Relaxed crystal structures

LiPtGa (P63/mmc), relaxed in r2SCAN:
{"group": "P6_3/mmc", "cell": {"a": 4.37, "c": 5.27}, "sites": [["Li", "2a", 0, 0, 0], ["Pt", "2c", "1/3", "2/3", 0.25], ["Ga", "2d", "1/3", "2/3", 0.75]]}

LiPtGa (P-3m1), relaxed in PBEsol:
{"group": "P-3m1", "cell": {"a": 4.306, "c": 5.167}, "sites": [["Li", "1a", 0, 0, 0], ["Li", "1b", 0, 0, 0.5], ["Pt", "2d", "1/3", "2/3", 0.1918], ["Ga", "2d", "1/3", "2/3", 0.6896]]}

MgRhGa (P-3m1), relaxed in r2SCAN:
{"group": "P-3m1", "cell": {"a": 4.361, "c": 5.479}, "sites": [["Mg", "1a", 0, 0, 0], ["Mg", "1b", 0, 0, 0.5], ["Rh", "2d", "1/3", "2/3", 0.2057], ["Ga", "2d", "1/3", "2/3", 0.7181]]}

LaRu2Ga2B (P4/mmm), relaxed in r2SCAN:
{"group": "P4/mmm", "cell": {"a": 4.197, "c": 5.629}, "sites": [["La", "1a", 0, 0, 0], ["Ru", "2e", 0, 0.5, 0.5], ["Ga", "2h", 0.5, 0.5, 0.2373], ["B", "1b", 0, 0, 0.5]]}

LaRu2Ga2B (P4/mmm), relaxed in PBEsol:
{"group": "P4/mmm", "cell": {"a": 4.169, "c": 5.572}, "sites": [["La", "1a", 0, 0, 0], ["Ru", "2e", 0, 0.5, 0.5], ["Ga", "2h", 0.5, 0.5, 0.2345], ["B", "1b", 0, 0, 0.5]]}

LiPdGa (P-3m1), relaxed in r2SCAN:
{"group": "P-3m1", "cell": {"a": 4.321, "c": 5.186}, "sites": [["Li", "1a", 0, 0, 0], ["Li", "1b", 0, 0, 0.5], ["Pd", "2d", "1/3", "2/3", 0.1847], ["Ga", "2d", "1/3", "2/3", 0.6867]]}

LiRh2Ga3 (P-3m1), relaxed in PBEsol:
{"group": "P-3m1", "cell": {"a": 4.214, "c": 5.215}, "sites": [["Ga", "1a", 0, 0, 0], ["Li", "1b", 0, 0, 0.5], ["Rh", "2d", "1/3", "2/3", 0.1668], ["Ga", "2d", "1/3", "2/3", 0.66]]}

LiPdGa (P3m1), relaxed in r2SCAN:
{"group": "P3m1", "cell": {"a": 4.274, "c": 10.568}, "sites": [["Pd", "1a", 0, 0, 0], ["Li", "1b", "1/3", "2/3", 0.0832], ["Pd", "1c", "2/3", "1/3", 0.1673], ["Ga", "1a", 0, 0, 0.2469], ["Pd", "1b", "1/3", "2/3", 0.3272], ["Li", "1c", "2/3", "1/3", 0.4122], ["Pd", "1a", 0, 0, 0.4962], ["Ga", "1b", "1/3", "2/3", 0.5692], ["Li", "1c", "2/3", "1/3", 0.6566], ["Li", "1a", 0, 0, 0.7461], ["Ga", "1b", "1/3", "2/3", 0.8287], ["Ga", "1c", "2/3", "1/3", 0.9235]]}

LiNiGa (P-3m1), relaxed in r2SCAN:
{"group": "P-3m1", "cell": {"a": 4.129, "c": 4.898}, "sites": [["Li", "1a", 0, 0, 0], ["Li", "1b", 0, 0, 0.5], ["Ni", "2d", "1/3", "2/3", 0.1783], ["Ga", "2d", "1/3", "2/3", 0.6884]]}

LiPdGa (P-62m), relaxed in r2SCAN:
{"group": "P-62m", "cell": {"a": 7.302, "c": 2.744}, "sites": [["Li", "3f", 0.3003, 0, 0], ["Ga", "3g", 0.6399, 0, 0.5], ["Pd", "2c", "1/3", "2/3", 0], ["Pd", "1b", 0, 0, 0.5]]}

LiCo2Ga3 (P-3m1), relaxed in r2SCAN:
{"group": "P-3m1", "cell": {"a": 4.08, "c": 4.993}, "sites": [["Ga", "1a", 0, 0, 0], ["Li", "1b", 0, 0, 0.5], ["Co", "2d", "1/3", "2/3", 0.1574], ["Ga", "2d", "1/3", "2/3", 0.6633]]}
